Relaxed structures from a DFT study of Ag on W's site in free-standing monolayer 2H-WSe2

They can include metastable forms and reference structures, such as a clean host or a free molecule. Learned potentials proposed many of the starting structures, and made any amorphous part.

A slab (AgSe72W35, charge -2, net moment 1 μB), relaxed in r2SCAN+rVV10:
108
Lattice="19.7951 0 0 -9.8975 17.143 0 0 0 19" pbc="T T F"
Se 8.043 16.072 7.746
Se 3.275 1.893 7.848
Se 6.597 1.905 7.821
Se 9.897 1.906 7.823
Se 13.201 1.904 7.824
Se 0.004 2.079 7.785
Se -1.662 4.828 7.811
Se 1.66 4.825 7.814
Se 4.947 4.762 7.821
Se 8.247 4.762 7.823
Se 11.548 4.761 7.824
Se 14.85 4.756 7.825
Se -3.303 7.636 7.817
Se -0.003 7.645 7.817
Se 3.298 7.635 7.815
Se 6.598 7.62 7.822
Se 9.896 7.622 7.824
Se 13.194 7.619 7.823
Se -4.938 10.466 7.817
Se -1.648 10.479 7.815
Se 1.64 10.477 7.816
Se 4.93 10.463 7.817
Se 8.248 10.481 7.823
Se 11.543 10.483 7.824
Se -6.549 13.292 7.81
Se -3.279 13.32 7.817
Se -0.005 13.327 7.816
Se 3.267 13.316 7.816
Se 6.537 13.284 7.818
Se -8.1 16.109 7.784
Se -4.892 16.17 7.813
Se -1.638 16.184 7.816
Se 1.628 16.183 7.818
Se 4.876 16.165 7.819
Se 16.533 1.878 7.864
Se 9.892 13.379 7.862
W 4.947 2.858 9.486
W 8.247 2.857 9.485
W 11.548 2.855 9.487
W 14.851 2.851 9.49
W -1.631 2.963 9.492
W 1.653 2.953 9.488
W -3.309 5.749 9.488
W 3.308 5.749 9.486
W 6.597 5.716 9.485
W 9.897 5.715 9.486
W 13.198 5.714 9.487
W -0.003 5.759 9.487
W -4.948 8.573 9.486
W -1.653 8.586 9.486
W 1.647 8.585 9.485
W 4.942 8.571 9.486
W 8.245 8.575 9.486
W 11.547 8.575 9.486
W -6.574 11.405 9.487
W -3.289 11.421 9.486
W -0.005 11.427 9.485
W 3.28 11.418 9.486
W 6.569 11.396 9.488
W 9.894 11.437 9.489
W -8.149 14.25 9.49
W 8.141 14.245 9.494
W -4.914 14.263 9.487
W -1.641 14.279 9.486
W 1.63 14.277 9.487
W 4.896 14.257 9.49
W -6.517 17.101 9.487
W -3.267 17.135 9.486
W -0.005 17.14 9.486
W 3.256 17.136 9.489
W 6.512 17.071 9.495
Ag 9.79 17.094 9.513
Se 3.277 1.893 11.126
Se 9.896 1.906 11.149
Se 16.531 1.882 11.122
Se 8.247 4.763 11.148
Se 11.547 4.762 11.148
Se 6.598 7.619 11.149
Se 9.896 7.621 11.148
Se 13.194 7.619 11.15
Se 9.894 13.376 11.12
Se 6.597 1.906 11.15
Se 13.198 1.904 11.153
Se 0.004 2.087 11.203
Se -1.663 4.833 11.167
Se 1.661 4.827 11.161
Se 4.948 4.763 11.15
Se 14.848 4.759 11.151
Se -3.303 7.638 11.156
Se -0.002 7.647 11.155
Se 3.298 7.635 11.156
Se -4.936 10.466 11.156
Se -1.648 10.479 11.155
Se 1.639 10.477 11.155
Se 4.928 10.461 11.156
Se 8.247 10.479 11.152
Se 11.544 10.481 11.15
Se -6.546 13.29 11.166
Se -3.278 13.32 11.155
Se -0.006 13.326 11.155
Se 3.264 13.314 11.159
Se 6.533 13.28 11.163
Se -8.097 16.107 11.196
Se -4.89 16.17 11.16
Se -1.638 16.184 11.156
Se 1.625 16.182 11.156
Se 4.869 16.163 11.163
Se 8.03 16.065 11.254

A slab (AgSe72W35, charge -2, net moment 1 μB), relaxed in HSE06:
108
Lattice="19.7233 0 0 -9.8616 17.0809 0 0 0 19" pbc="T T F"
Se -1.655 4.789 7.847
Se 1.65 4.805 7.838
Se -3.286 7.605 7.845
Se 3.287 7.607 7.849
Se -4.912 10.424 7.846
Se -1.633 10.436 7.846
Se 1.639 10.439 7.846
Se 4.917 10.43 7.847
Se 11.507 10.441 7.85
Se -6.504 13.237 7.828
Se 6.517 13.247 7.827
Se -3.252 13.265 7.846
Se 0.005 13.278 7.845
Se 3.263 13.274 7.848
Se -8.009 16.036 7.786
Se -4.843 16.095 7.818
Se -1.622 16.126 7.848
Se 1.629 16.128 7.846
Se 4.867 16.112 7.827
Se 8.046 16.068 7.807
Se 3.247 1.89 7.892
Se 6.569 1.897 7.854
Se 9.856 1.9 7.852
Se 13.139 1.901 7.853
Se 16.43 1.91 7.863
Se -0.004 1.996 7.87
Se 4.925 4.745 7.854
Se 8.213 4.745 7.855
Se 11.5 4.748 7.852
Se 14.787 4.755 7.853
Se -0.001 7.61 7.851
Se 6.572 7.592 7.852
Se 9.859 7.594 7.853
Se 13.147 7.594 7.852
Se 8.216 10.441 7.851
Se 9.862 13.312 7.878
W 9.865 -0.001 9.512
W 16.304 0.004 9.509
W 4.927 2.849 9.515
W 8.214 2.845 9.513
W 11.495 2.85 9.512
W -1.68 2.918 9.517
W 14.781 2.857 9.512
W 1.611 2.952 9.519
W -3.294 5.728 9.513
W 0.003 5.728 9.515
W 3.29 5.725 9.515
W 6.569 5.696 9.514
W 9.858 5.696 9.512
W 13.142 5.7 9.512
W -4.926 8.54 9.512
W 4.928 8.544 9.513
W 8.213 8.543 9.511
W 11.505 8.545 9.511
W -1.645 8.552 9.513
W 1.642 8.554 9.514
W -6.546 11.365 9.51
W -3.269 11.375 9.511
W 0.004 11.386 9.512
W 3.275 11.38 9.512
W 6.551 11.374 9.51
W 9.862 11.39 9.508
W -8.103 14.166 9.504
W -4.88 14.209 9.51
W -1.623 14.226 9.512
W 1.631 14.231 9.512
W 4.897 14.217 9.509
W 8.111 14.185 9.504
Ag 9.889 16.652 9.492
W -6.422 17.024 9.51
W -3.254 17.068 9.513
W 3.258 17.069 9.511
Se 3.249 1.886 11.137
Se 9.861 13.316 11.132
Se 6.57 1.896 11.174
Se 9.857 1.9 11.174
Se 13.139 1.9 11.17
Se 16.427 1.907 11.163
Se -0.005 2.007 11.174
Se 4.926 4.745 11.174
Se 8.214 4.746 11.171
Se 11.501 4.748 11.172
Se -1.657 4.792 11.183
Se 1.651 4.808 11.194
Se 14.787 4.755 11.172
Se -3.288 7.606 11.18
Se -0.002 7.612 11.178
Se 3.287 7.609 11.178
Se 6.573 7.593 11.173
Se 9.859 7.596 11.17
Se 13.146 7.596 11.171
Se -4.914 10.426 11.176
Se -1.634 10.438 11.178
Se 1.64 10.44 11.179
Se 4.919 10.432 11.176
Se 8.217 10.444 11.168
Se 11.506 10.443 11.169
Se -6.509 13.24 11.188
Se -3.254 13.265 11.176
Se 0.005 13.278 11.179
Se 3.266 13.275 11.174
Se 6.522 13.252 11.189
Se -8.026 16.043 11.214
Se -4.845 16.093 11.204
Se -1.621 16.125 11.177
Se 1.631 16.127 11.178
Se 4.869 16.112 11.192
Se 8.06 16.077 11.192

A slab (AgSe72W35, charge +2, net moment 3 μB), relaxed in HSE06:
108
Lattice="19.7233 0 0 -9.8616 17.0809 0 0 0 19" pbc="T T F"
Se 6.575 1.9 7.834
Se 9.865 1.9 7.831
Se 13.155 1.9 7.834
Se 0.004 2.136 7.801
Se 4.937 4.743 7.834
Se 8.221 4.739 7.836
Se 11.508 4.739 7.836
Se 14.793 4.743 7.834
Se -1.654 4.845 7.812
Se 1.66 4.846 7.812
Se -3.293 7.615 7.834
Se 0.003 7.637 7.832
Se 3.299 7.615 7.834
Se 6.58 7.582 7.831
Se 9.865 7.577 7.834
Se 13.15 7.582 7.831
Se -4.923 10.429 7.832
Se 4.929 10.429 7.831
Se 8.216 10.412 7.834
Se 11.513 10.412 7.834
Se -1.64 10.451 7.831
Se 1.645 10.451 7.831
Se -6.532 13.244 7.814
Se 6.538 13.243 7.814
Se 9.865 13.24 7.839
Se -3.271 13.277 7.835
Se 0.003 13.288 7.83
Se 3.277 13.277 7.836
Se -8.132 16.047 7.847
Se 8.137 16.045 7.846
Se -4.882 16.107 7.813
Se -1.634 16.134 7.836
Se 1.64 16.134 7.836
Se 4.888 16.107 7.813
Se 3.26 1.888 7.863
Se 16.47 1.888 7.863
W 6.58 0.001 9.499
W 9.865 0.009 9.499
W 13.149 0.001 9.499
Ag 0.001 0.161 9.5
W 4.932 2.847 9.499
W 8.221 2.841 9.499
W 11.508 2.84 9.499
W 14.798 2.847 9.499
W -1.643 2.994 9.499
W 1.65 2.994 9.5
W -3.296 5.72 9.499
W 0.003 5.748 9.499
W 3.303 5.72 9.499
W 6.575 5.69 9.499
W 9.865 5.685 9.499
W 13.155 5.69 9.499
W 4.944 8.54 9.499
W 8.219 8.521 9.499
W 11.51 8.521 9.499
W 14.786 8.54 9.499
W -1.646 8.564 9.499
W 1.652 8.564 9.499
W 9.865 11.349 9.499
W -6.562 11.367 9.499
W -3.283 11.383 9.499
W 0.003 11.396 9.499
W 3.289 11.382 9.499
W 6.568 11.366 9.499
W 8.176 14.123 9.499
W 11.553 14.123 9.499
W -4.915 14.225 9.499
W -1.633 14.234 9.499
W 1.639 14.234 9.499
W 4.921 14.225 9.499
W -6.497 17.014 9.499
W 6.503 17.014 9.499
Se 3.26 1.888 11.136
Se 16.47 1.888 11.135
Se 6.575 1.9 11.164
Se 9.865 1.899 11.167
Se 13.155 1.899 11.164
Se 0.003 2.137 11.199
Se 4.937 4.743 11.164
Se 8.221 4.739 11.162
Se 11.508 4.739 11.162
Se 14.793 4.743 11.164
Se -1.654 4.846 11.187
Se 1.66 4.846 11.187
Se -3.293 7.615 11.165
Se 0.003 7.637 11.167
Se 3.299 7.615 11.165
Se 6.58 7.582 11.167
Se 9.865 7.577 11.165
Se 13.15 7.582 11.167
Se -4.923 10.429 11.166
Se 4.929 10.429 11.167
Se 8.216 10.412 11.164
Se 11.513 10.412 11.164
Se -1.64 10.451 11.167
Se 1.645 10.451 11.167
Se -6.532 13.244 11.184
Se 6.538 13.243 11.184
Se 9.865 13.241 11.159
Se -3.271 13.277 11.162
Se 0.003 13.288 11.168
Se 3.277 13.277 11.162
Se -8.132 16.047 11.15
Se 8.137 16.046 11.151
Se -4.881 16.107 11.185
Se -1.633 16.134 11.162
Se 1.64 16.134 11.162
Se 4.887 16.107 11.185

A slab (AgSe72W35, charge +1, net moment 4 μB), relaxed in HSE06:
108
Lattice="19.7233 0 0 -9.8616 17.0809 0 0 0 19" pbc="T T F"
Se 3.308 1.913 7.848
Se 6.591 1.902 7.837
Se 9.872 1.898 7.834
Se 13.162 1.894 7.837
Se 0.042 2.081 7.816
Se 8.23 4.743 7.837
Se 11.515 4.739 7.839
Se 14.802 4.735 7.837
Se -1.644 4.816 7.819
Se 1.665 4.827 7.813
Se 4.947 4.758 7.836
Se -3.291 7.607 7.837
Se 0.001 7.624 7.835
Se 3.295 7.611 7.833
Se 6.582 7.587 7.835
Se 9.869 7.582 7.837
Se 13.153 7.582 7.834
Se -4.931 10.435 7.836
Se -1.648 10.447 7.833
Se 1.635 10.443 7.833
Se 4.918 10.421 7.833
Se 8.215 10.417 7.836
Se 11.51 10.422 7.837
Se 6.513 13.225 7.813
Se -6.551 13.266 7.819
Se -3.284 13.283 7.839
Se -0.01 13.284 7.833
Se 3.26 13.268 7.835
Se 9.859 13.259 7.848
Se 8.08 16.004 7.816
Se -4.902 16.121 7.819
Se -1.641 16.133 7.836
Se 1.628 16.127 7.837
Se 4.868 16.096 7.819
Se 16.482 1.871 7.87
Se -8.162 16.099 7.853
W 3.368 0.001 9.5
W 6.582 -0.001 9.5
W 9.859 0.004 9.5
Ag 19.561 0.093 9.5
W 8.234 2.847 9.5
W 11.517 2.839 9.5
W 14.808 2.837 9.5
W 4.954 2.862 9.5
W -1.605 2.958 9.5
W 1.709 2.973 9.5
W -3.289 5.709 9.5
W 0.006 5.734 9.5
W 3.304 5.725 9.5
W 6.587 5.696 9.5
W 9.871 5.688 9.5
W 13.161 5.687 9.5
W 4.936 8.537 9.5
W 8.222 8.528 9.5
W 11.513 8.527 9.5
W 14.787 8.54 9.5
W -1.646 8.557 9.5
W 1.648 8.555 9.5
W -6.57 11.381 9.5
W -3.289 11.385 9.5
W -0.007 11.391 9.5
W 3.277 11.376 9.5
W 6.556 11.356 9.5
W 9.86 11.36 9.5
W 8.142 14.114 9.5
W -8.179 14.163 9.5
W -4.93 14.233 9.5
W -1.643 14.236 9.5
W 1.627 14.228 9.5
W 4.899 14.209 9.5
W 6.497 16.991 9.5
W 3.273 17.074 9.5
Se 16.482 1.871 11.129
Se -8.162 16.1 11.147
Se 3.308 1.913 11.152
Se 6.591 1.902 11.163
Se 9.872 1.898 11.165
Se 13.162 1.894 11.163
Se 0.042 2.081 11.184
Se 8.23 4.743 11.163
Se 11.516 4.739 11.161
Se 14.802 4.735 11.163
Se -1.644 4.816 11.181
Se 1.664 4.827 11.187
Se 4.947 4.758 11.164
Se -3.291 7.606 11.163
Se 0.001 7.624 11.165
Se 3.295 7.611 11.167
Se 6.582 7.587 11.165
Se 9.869 7.582 11.163
Se 13.153 7.582 11.165
Se -4.931 10.435 11.164
Se -1.648 10.447 11.167
Se 1.635 10.443 11.166
Se 4.918 10.421 11.167
Se 8.215 10.417 11.164
Se 11.51 10.422 11.163
Se 6.513 13.225 11.187
Se -6.551 13.266 11.181
Se -3.284 13.283 11.161
Se -0.01 13.284 11.167
Se 3.26 13.268 11.165
Se 9.859 13.259 11.152
Se 8.08 16.004 11.184
Se -4.902 16.121 11.181
Se -1.641 16.133 11.164
Se 1.629 16.127 11.163
Se 4.868 16.096 11.181

A slab (AgSe72W35, charge -1, net moment 4 μB), relaxed in HSE06:
108
Lattice="19.7233 0 0 -9.8616 17.0809 0 0 0 19" pbc="T T F"
Se 6.576 1.897 7.845
Se 9.862 1.899 7.844
Se 13.147 1.897 7.845
Se 0.001 2.033 7.83
Se 4.93 4.746 7.845
Se 8.218 4.743 7.846
Se 11.505 4.743 7.846
Se 14.793 4.746 7.845
Se -1.653 4.804 7.833
Se 1.653 4.805 7.832
Se -3.29 7.607 7.84
Se 0 7.614 7.842
Se 3.289 7.607 7.84
Se 6.575 7.589 7.844
Se 9.862 7.589 7.845
Se 13.148 7.589 7.844
Se -4.919 10.428 7.84
Se -1.638 10.439 7.84
Se 1.638 10.439 7.839
Se 4.919 10.428 7.84
Se 8.216 10.434 7.844
Se 11.507 10.434 7.844
Se -6.523 13.245 7.827
Se 6.522 13.245 7.826
Se -3.263 13.27 7.841
Se 0 13.279 7.839
Se 3.263 13.27 7.841
Se -8.056 16.055 7.796
Se -4.862 16.103 7.82
Se -1.628 16.126 7.841
Se 1.628 16.126 7.841
Se 4.863 16.103 7.821
Se 8.055 16.054 7.794
Se 3.264 1.893 7.873
Se 16.458 1.892 7.872
Se 9.861 13.295 7.866
W 9.862 0 9.506
W 4.934 2.849 9.506
W 8.22 2.845 9.506
W 11.504 2.845 9.506
W 14.789 2.848 9.506
W -1.643 2.944 9.508
W 1.642 2.946 9.508
W -3.295 5.724 9.506
W 0 5.73 9.506
W 3.295 5.724 9.506
W 6.574 5.694 9.506
W 9.862 5.692 9.506
W 13.149 5.694 9.506
W -4.93 8.541 9.505
W 4.93 8.541 9.505
W 8.216 8.537 9.505
W 11.507 8.538 9.505
W -1.645 8.553 9.506
W 1.644 8.553 9.506
W -6.555 11.368 9.504
W -3.276 11.378 9.505
W 0 11.387 9.505
W 3.276 11.378 9.505
W 6.555 11.368 9.504
W 9.862 11.381 9.504
W -8.133 14.171 9.502
W -4.896 14.215 9.504
W -1.63 14.228 9.505
W 1.63 14.228 9.505
W 4.896 14.215 9.504
W 8.132 14.171 9.502
Ag 9.858 16.77 9.494
W -6.457 17.036 9.504
W 6.459 17.037 9.504
W -3.261 17.071 9.505
W 3.261 17.071 9.505
Se 3.265 1.891 11.138
Se 16.457 1.89 11.139
Se 9.861 13.297 11.139
Se 6.576 1.897 11.166
Se 9.862 1.899 11.168
Se 13.147 1.897 11.166
Se 0.001 2.04 11.191
Se 4.93 4.746 11.167
Se 8.218 4.744 11.166
Se 11.505 4.744 11.166
Se 14.793 4.746 11.166
Se -1.654 4.805 11.18
Se 1.654 4.806 11.181
Se -3.29 7.607 11.171
Se 0 7.615 11.17
Se 3.29 7.608 11.171
Se 6.575 7.59 11.167
Se 9.862 7.59 11.165
Se 13.148 7.589 11.167
Se -4.92 10.428 11.17
Se -1.639 10.44 11.171
Se 1.638 10.44 11.172
Se 4.92 10.429 11.17
Se 8.217 10.435 11.165
Se 11.506 10.435 11.165
Se -6.525 13.247 11.181
Se 6.525 13.247 11.181
Se -3.264 13.27 11.169
Se 0 13.279 11.172
Se 3.264 13.27 11.169
Se -8.063 16.058 11.205
Se -4.864 16.102 11.189
Se -1.628 16.126 11.17
Se 1.628 16.126 11.17
Se 4.865 16.103 11.188
Se 8.061 16.057 11.206

A slab (AgSe72W35, charge -1, net moment 4 μB), relaxed in HSE06:
108
Lattice="19.7233 0 0 -9.8616 17.0809 0 0 0 19" pbc="T T F"
Se 6.575 1.896 7.841
Se 9.859 1.897 7.841
Se 13.144 1.895 7.841
Se -0.018 2.072 7.795
Se 4.929 4.746 7.841
Se 8.216 4.743 7.842
Se 11.502 4.743 7.842
Se 14.788 4.744 7.842
Se -1.656 4.816 7.818
Se 1.648 4.806 7.825
Se -3.294 7.606 7.838
Se -0.003 7.617 7.838
Se 3.287 7.604 7.837
Se 6.573 7.59 7.841
Se 9.859 7.59 7.842
Se 13.144 7.589 7.84
Se -4.922 10.425 7.838
Se -1.642 10.439 7.836
Se 1.636 10.44 7.837
Se 4.914 10.426 7.837
Se 8.213 10.436 7.841
Se 11.503 10.435 7.842
Se -6.519 13.239 7.818
Se 6.523 13.244 7.829
Se -3.266 13.27 7.838
Se -0.002 13.278 7.836
Se 3.264 13.271 7.838
Se -8.076 16.029 7.794
Se -4.875 16.105 7.824
Se -1.633 16.125 7.837
Se 1.625 16.124 7.837
Se 4.87 16.108 7.828
Se 8.095 16.061 7.821
Se 3.273 1.89 7.865
Se 16.449 1.879 7.869
Se 9.852 13.305 7.869
Ag 0.267 0.151 9.498
W 4.932 2.848 9.502
W 8.217 2.845 9.502
W 11.501 2.844 9.502
W 14.786 2.846 9.502
W 1.65 2.95 9.501
W -1.667 2.967 9.501
W -3.296 5.719 9.502
W -0.005 5.731 9.502
W 3.29 5.718 9.502
W 6.572 5.694 9.502
W 9.859 5.692 9.502
W 13.146 5.694 9.502
W 4.926 8.538 9.502
W 8.214 8.538 9.502
W 11.504 8.538 9.502
W 14.789 8.538 9.502
W -1.649 8.553 9.502
W 1.643 8.553 9.502
W -6.557 11.367 9.502
W -3.279 11.377 9.502
W -0.003 11.385 9.502
W 3.273 11.378 9.503
W 6.548 11.363 9.502
W 9.858 11.382 9.502
W -8.126 14.153 9.501
W -4.901 14.211 9.502
W -1.633 14.227 9.502
W 1.628 14.227 9.503
W 4.896 14.214 9.502
W 8.129 14.184 9.502
W -6.481 17.035 9.501
W 6.486 17.028 9.502
W -3.265 17.071 9.502
W -0.004 17.078 9.502
W 3.253 17.07 9.502
Se 3.273 1.89 11.137
Se 16.449 1.88 11.135
Se 9.852 13.306 11.135
Se 6.574 1.896 11.162
Se 9.859 1.897 11.164
Se 13.144 1.895 11.163
Se -0.018 2.07 11.206
Se 4.929 4.745 11.162
Se 8.216 4.743 11.162
Se 11.502 4.743 11.162
Se 14.789 4.744 11.163
Se -1.656 4.815 11.186
Se 1.648 4.805 11.178
Se -3.294 7.606 11.167
Se -0.003 7.617 11.166
Se 3.286 7.604 11.167
Se 6.573 7.59 11.164
Se 9.859 7.59 11.162
Se 13.144 7.589 11.165
Se -4.922 10.425 11.167
Se -1.642 10.439 11.169
Se 1.636 10.44 11.168
Se 4.915 10.426 11.168
Se 8.213 10.436 11.163
Se 11.503 10.436 11.163
Se -6.52 13.239 11.186
Se 6.524 13.245 11.176
Se -3.266 13.27 11.166
Se -0.002 13.278 11.168
Se 3.264 13.272 11.167
Se -8.078 16.03 11.206
Se -4.876 16.105 11.179
Se -1.633 16.125 11.167
Se 1.625 16.124 11.168
Se 4.87 16.108 11.176
Se 8.096 16.061 11.182

A slab (AgSe72W35, charge -2, net moment 3 μB), relaxed in HSE06:
108
Lattice="19.7233 0 0 -9.8616 17.0809 0 0 0 19" pbc="T T F"
Se 6.564 1.894 7.837
Se 9.851 1.901 7.835
Se 13.128 1.903 7.838
Se 16.404 1.924 7.833
Se -0.017 1.998 7.834
Se 4.92 4.74 7.837
Se 8.208 4.746 7.839
Se -1.659 4.778 7.833
Se 1.644 4.802 7.815
Se 11.494 4.751 7.836
Se 14.779 4.762 7.837
Se -3.287 7.602 7.829
Se -0.003 7.608 7.833
Se 3.287 7.606 7.834
Se 6.57 7.593 7.836
Se 9.856 7.598 7.839
Se 13.143 7.599 7.837
Se -4.911 10.423 7.832
Se -1.63 10.435 7.831
Se 1.644 10.439 7.83
Se 4.922 10.436 7.834
Se 8.218 10.447 7.839
Se 11.506 10.445 7.838
Se -6.502 13.236 7.819
Se -3.247 13.261 7.831
Se 0.011 13.277 7.83
Se 3.273 13.28 7.835
Se 6.531 13.262 7.818
Se -8.005 16.033 7.778
Se -4.834 16.087 7.802
Se -1.617 16.123 7.833
Se 1.635 16.129 7.83
Se 4.88 16.123 7.817
Se 8.076 16.103 7.817
Se 3.234 1.876 7.882
Se 9.864 13.32 7.871
W 9.868 -0.001 9.496
W 16.31 0.04 9.497
W 4.921 2.843 9.497
W 8.208 2.844 9.497
W 11.487 2.853 9.496
W 14.769 2.863 9.496
W 18.005 2.9 9.495
W 1.592 2.954 9.496
W -3.295 5.726 9.496
W 0.003 5.723 9.496
W 3.285 5.719 9.497
W 6.564 5.696 9.497
W 9.853 5.698 9.497
W 13.135 5.705 9.497
W -4.925 8.539 9.497
W -1.645 8.549 9.497
W 4.929 8.545 9.497
W 8.211 8.545 9.497
W 11.502 8.548 9.497
W 1.642 8.553 9.497
W -6.544 11.363 9.497
W -3.266 11.372 9.497
W 0.008 11.385 9.497
W 3.279 11.383 9.497
W 6.556 11.383 9.497
W 9.863 11.394 9.498
W -8.099 14.162 9.499
W -4.872 14.206 9.497
W -1.619 14.223 9.497
W 1.636 14.233 9.497
W 4.907 14.225 9.497
W 8.121 14.203 9.498
Ag 9.925 16.678 9.503
W -6.416 17.001 9.498
W -3.25 17.064 9.497
W 3.261 17.071 9.496
Se 3.234 1.878 11.111
Se 9.863 13.319 11.126
Se 6.565 1.894 11.156
Se 9.852 1.901 11.158
Se 13.129 1.903 11.155
Se 16.405 1.925 11.159
Se -0.017 1.995 11.155
Se 4.92 4.74 11.156
Se 8.208 4.745 11.154
Se -1.658 4.777 11.159
Se 1.644 4.802 11.177
Se 11.494 4.751 11.157
Se 14.779 4.762 11.156
Se -3.287 7.602 11.164
Se -0.003 7.607 11.16
Se 3.287 7.606 11.159
Se 6.57 7.593 11.158
Se 9.856 7.597 11.155
Se 13.144 7.598 11.157
Se -4.91 10.423 11.162
Se -1.63 10.434 11.162
Se 1.644 10.439 11.163
Se 4.922 10.435 11.16
Se 8.217 10.446 11.156
Se 11.507 10.445 11.157
Se -6.501 13.235 11.177
Se -3.246 13.261 11.163
Se 0.011 13.277 11.163
Se 3.272 13.28 11.158
Se 6.53 13.262 11.177
Se -8.001 16.031 11.222
Se -4.833 16.087 11.193
Se -1.616 16.123 11.16
Se 1.635 16.129 11.163
Se 4.88 16.123 11.177
Se 8.073 16.102 11.181

A slab (AgSe72W35, charge +2, net moment 1 μB), relaxed in rev-vdW-DF2:
108
Lattice="19.8263 0 0 -9.9132 17.1701 0 0 0 19" pbc="T T F"
Se 0 2.094 7.742
Se 3.289 1.891 7.815
Se 6.613 1.911 7.805
Se 9.913 1.913 7.801
Se 13.213 1.911 7.806
Se 16.537 1.891 7.815
Se -1.675 4.847 7.782
Se 1.674 4.847 7.781
Se 4.964 4.772 7.8
Se 8.264 4.771 7.808
Se 11.562 4.771 7.808
Se 14.862 4.772 7.8
Se 6.616 7.631 7.806
Se 9.913 7.631 7.813
Se 13.21 7.631 7.806
Se -3.314 7.651 7.803
Se 0 7.661 7.799
Se 3.313 7.651 7.803
Se -4.953 10.485 7.814
Se -1.65 10.499 7.806
Se 1.65 10.499 7.806
Se 4.953 10.485 7.813
Se 8.267 10.49 7.821
Se 11.559 10.49 7.821
Se -6.57 13.316 7.817
Se -3.287 13.343 7.814
Se 3.287 13.343 7.814
Se 6.57 13.316 7.817
Se 0 13.352 7.807
Se -8.13 16.147 7.83
Se 8.13 16.146 7.83
Se -4.892 16.187 7.803
Se -1.639 16.215 7.809
Se 1.638 16.215 7.81
Se 4.891 16.187 7.803
Se 9.913 13.375 7.867
W 6.63 0.005 9.495
W 9.913 0.013 9.493
W 13.196 0.005 9.495
W 4.954 2.863 9.485
W 8.264 2.86 9.491
W 11.562 2.86 9.491
W 14.872 2.863 9.485
W -1.647 2.955 9.457
W 1.646 2.955 9.458
W 3.323 5.746 9.485
W 6.609 5.726 9.49
W 9.913 5.722 9.493
W 13.217 5.726 9.49
W 16.503 5.746 9.485
W 0 5.755 9.476
W -1.655 8.597 9.489
W 1.654 8.597 9.489
W 4.966 8.58 9.494
W 8.259 8.58 9.499
W 11.567 8.58 9.499
W 14.86 8.58 9.494
W -3.297 11.439 9.498
W 0 11.448 9.494
W 3.297 11.439 9.498
W 6.601 11.422 9.505
W 9.913 11.439 9.516
W 13.225 11.422 9.506
W -8.178 14.257 9.535
W -4.929 14.29 9.506
W -1.641 14.306 9.496
W 1.641 14.306 9.496
W 4.929 14.29 9.506
W 8.178 14.257 9.535
W -6.512 17.132 9.501
W 6.512 17.132 9.501
Ag 9.912 16.942 9.592
Se 3.275 1.908 11.145
Se 16.551 1.908 11.146
Se 6.609 1.917 11.175
Se 9.913 1.915 11.182
Se 13.217 1.917 11.175
Se 0 2.04 11.156
Se -1.665 4.826 11.167
Se 1.665 4.827 11.167
Se 4.959 4.769 11.173
Se 8.261 4.769 11.174
Se 11.565 4.769 11.174
Se 14.867 4.769 11.173
Se -3.309 7.643 11.176
Se 0 7.648 11.171
Se 3.308 7.643 11.176
Se 6.611 7.623 11.183
Se 9.913 7.623 11.181
Se 13.215 7.623 11.183
Se -4.944 10.475 11.185
Se -1.647 10.492 11.182
Se 1.647 10.492 11.182
Se 4.944 10.475 11.185
Se 8.259 10.477 11.192
Se 11.567 10.477 11.193
Se -6.545 13.295 11.212
Se -3.278 13.341 11.187
Se 3.278 13.341 11.187
Se 6.545 13.295 11.212
Se 0 13.35 11.184
Se 9.913 13.355 11.195
Se -4.884 16.195 11.201
Se -1.636 16.218 11.18
Se 1.636 16.218 11.18
Se 4.884 16.195 11.201
Se -8.07 16.115 11.258
Se 8.069 16.115 11.258
